Relaxed structures from a DFT study of these cases:
- Zn in place of one Ru atom 0.2 Å below the Ru/Si-terminated CsCl-type RuSi(110) surface
- Zn in place of one Ru atom 2.2 Å below the Ru/Si-terminated CsCl-type RuSi(110) surface
- Zn in place of one Ru atom 4.2 Å below the Ru/Si-terminated CsCl-type RuSi(110) surface

They can include metastable forms, forms that only their symmetry keeps from distorting, and reference structures, such as a clean host or a free molecule. Many lattices were held, and may come from another functional. Learned potentials proposed many of the starting structures, and made any amorphous part.

A slab (35 Ru, 36 Si and 1 Zn atoms), relaxed in rev-vdW-DF2 with the first 24 atoms held:
72
Lattice="8.7915 0 0 -2.9305 8.2887 0 0 0 23.9" pbc="T T F"
Ru 4.396 0 5.5
Si 1.954 0.691 5.5
Ru -0.488 1.381 5.5
Si 5.861 2.072 5.5
Ru 3.419 2.763 5.5
Si 0.977 3.454 5.5
Ru -1.465 4.144 5.5
Si 4.884 4.835 5.5
Ru 2.442 5.526 5.5
Si 0 6.216 5.5
Ru -2.442 6.907 5.5
Si 3.907 7.598 5.5
Si 0 0 7.572
Ru 6.349 0.691 7.572
Si 3.907 1.381 7.572
Ru 1.465 2.072 7.572
Si -0.977 2.763 7.572
Ru 5.373 3.454 7.572
Si 2.93 4.144 7.572
Ru 0.488 4.835 7.572
Si -1.954 5.526 7.572
Ru 4.396 6.216 7.572
Si 1.954 6.907 7.572
Ru -0.489 7.598 7.572
Ru 4.4 0.001 9.639
Si 1.955 0.691 9.641
Ru 8.295 1.377 9.63
Si 5.861 2.072 9.638
Ru 3.427 2.767 9.63
Si 0.976 3.454 9.641
Ru 7.322 4.143 9.639
Si 4.882 4.835 9.641
Ru 2.443 5.529 9.642
Si 0 6.217 9.634
Ru 6.348 6.904 9.642
Si 3.909 7.598 9.641
Si 0.007 0.011 11.728
Ru 6.36 0.695 11.721
Si 3.9 1.386 11.723
Ru 1.465 2.072 11.664
Si -0.969 2.758 11.724
Ru 5.363 3.449 11.72
Si 2.923 4.134 11.727
Ru 0.479 4.834 11.703
Si -1.951 5.53 11.727
Ru 4.396 6.217 11.725
Si 1.951 6.903 11.727
Ru -0.479 7.599 11.703
Ru 4.402 0.005 13.76
Si 1.967 0.669 13.795
Ru -0.399 1.417 13.756
Si 5.861 2.073 13.828
Ru 3.33 2.727 13.754
Si 0.964 3.475 13.795
Ru 7.32 4.138 13.76
Si 4.88 4.836 13.818
Ru 2.417 5.508 13.759
Ru -2.416 6.924 13.758
Si 3.912 7.597 13.819
Si 0 6.216 13.881
Ru 6.44 0.703 15.752
Ru 5.28 3.441 15.753
Ru 0.492 4.729 15.8
Ru 4.396 6.216 15.752
Ru -0.492 7.702 15.799
Si 4.059 1.305 15.925
Si 7.661 2.839 15.928
Si 2.944 4.259 15.945
Si 5.847 8.176 15.942
Si 6.816 5.516 15.971
Si 1.975 6.916 15.971
Zn 1.464 2.073 16.22

A slab (35 Ru, 36 Si and 1 Zn atoms), relaxed in rev-vdW-DF2 with the first 24 atoms held:
72
Lattice="8.7915 0 0 -2.9305 8.2887 0 0 0 23.9" pbc="T T F"
Ru 4.396 0 5.5
Si 1.954 0.691 5.5
Ru -0.488 1.381 5.5
Si 5.861 2.072 5.5
Ru 3.419 2.763 5.5
Si 0.977 3.454 5.5
Ru -1.465 4.144 5.5
Si 4.884 4.835 5.5
Ru 2.442 5.526 5.5
Si 0 6.216 5.5
Ru -2.442 6.907 5.5
Si 3.907 7.598 5.5
Si 0 0 7.572
Ru 6.349 0.691 7.572
Si 3.907 1.381 7.572
Ru 1.465 2.072 7.572
Si -0.977 2.763 7.572
Ru 5.373 3.454 7.572
Si 2.93 4.144 7.572
Ru 0.488 4.835 7.572
Si -1.954 5.526 7.572
Ru 4.396 6.216 7.572
Si 1.954 6.907 7.572
Ru -0.489 7.598 7.572
Ru 4.396 0 9.643
Si 1.956 0.691 9.639
Ru -0.479 1.38 9.634
Si 5.862 2.073 9.64
Ru 3.425 2.766 9.647
Si 0.978 3.455 9.641
Ru -1.465 4.145 9.641
Si 4.883 4.834 9.641
Ru 2.436 5.523 9.647
Si -0.001 6.216 9.64
Ru 6.341 6.91 9.634
Si 3.905 7.598 9.639
Si 0.001 0 11.747
Ru 6.36 0.7 11.709
Si 3.916 1.378 11.723
Ru 1.477 2.079 11.722
Si -0.96 2.731 11.673
Ru 5.421 3.472 11.741
Si 2.932 4.144 11.72
Ru 0.44 4.817 11.74
Si 6.823 5.557 11.673
Ru 4.385 6.21 11.721
Si 1.946 6.91 11.723
Ru -0.498 7.59 11.709
Ru 4.397 -0.001 13.732
Ru -0.492 1.423 13.735
Ru 3.47 2.776 13.746
Ru 2.393 5.511 13.746
Ru 6.356 6.864 13.735
Si 1.961 0.693 13.835
Si 5.847 2.003 13.837
Si 1.053 3.421 13.836
Si 4.81 4.866 13.836
Si 0.016 6.285 13.837
Si 3.903 7.594 13.835
Zn -1.464 4.144 13.861
Ru 5.52 3.494 15.725
Ru 0.343 4.794 15.725
Ru 6.354 0.671 15.778
Ru 1.505 2.085 15.772
Ru 4.358 6.203 15.772
Ru -0.492 7.616 15.778
Si 2.931 4.144 15.935
Si 0.001 0 16.014
Si 3.951 1.442 15.955
Si 1.912 6.846 15.954
Si -0.899 2.553 16.166
Si 6.762 5.735 16.166

A slab (35 Ru, 36 Si and 1 Zn atoms), relaxed in rev-vdW-DF2 with the first 24 atoms held:
72
Lattice="8.7915 0 0 -2.9305 8.2887 0 0 0 23.9" pbc="T T F"
Ru 4.396 0 5.5
Si 1.954 0.691 5.5
Ru -0.488 1.381 5.5
Si 5.861 2.072 5.5
Ru 3.419 2.763 5.5
Si 0.977 3.454 5.5
Ru -1.465 4.144 5.5
Si 4.884 4.835 5.5
Ru 2.442 5.526 5.5
Si 0 6.216 5.5
Ru -2.442 6.907 5.5
Si 3.907 7.598 5.5
Si 0 0 7.572
Ru 6.349 0.691 7.572
Si 3.907 1.381 7.572
Ru 1.465 2.072 7.572
Si -0.977 2.763 7.572
Ru 5.373 3.454 7.572
Si 2.93 4.144 7.572
Ru 0.488 4.835 7.572
Si -1.954 5.526 7.572
Ru 4.396 6.216 7.572
Si 1.954 6.907 7.572
Ru -0.489 7.598 7.572
Si 1.938 0.727 9.595
Ru 8.301 1.379 9.646
Si 5.858 2.071 9.64
Ru 3.418 2.759 9.645
Ru -1.464 4.149 9.645
Si 4.887 4.836 9.64
Ru 2.444 5.529 9.646
Si 0.015 6.18 9.595
Si 3.907 7.598 9.635
Si 0.977 3.454 9.663
Ru -2.41 6.919 9.665
Ru 1.432 8.277 9.665
Si 8.721 0.025 11.735
Ru 6.326 0.688 11.711
Si 3.93 1.436 11.736
Ru 1.471 2.04 11.702
Si -0.973 2.765 11.741
Ru 5.372 3.454 11.714
Si 2.927 4.142 11.742
Ru 0.483 4.866 11.702
Si 6.816 5.47 11.736
Ru 4.418 6.219 11.712
Si 2.024 6.882 11.735
Zn -0.488 7.597 11.755
Ru -0.483 1.381 13.748
Ru 3.403 2.755 13.749
Ru -1.449 4.151 13.749
Ru 2.435 5.524 13.749
Ru -2.375 6.931 13.696
Ru 1.398 8.264 13.697
Si 1.932 0.743 13.943
Si 5.852 2.067 13.856
Si 0.977 3.452 13.884
Si 4.893 4.839 13.855
Si 0.022 6.162 13.943
Si 3.907 7.597 13.853
Ru 6.326 0.683 15.769
Ru 1.454 2.087 15.836
Ru 5.373 3.453 15.781
Ru 0.499 4.818 15.836
Ru 4.419 6.223 15.769
Ru -0.488 7.597 15.812
Si 8.779 0.016 15.986
Si 3.899 1.395 15.988
Si 7.797 2.751 16.006
Si 2.948 4.154 16.006
Si -1.946 5.512 15.988
Si 1.966 6.889 15.986
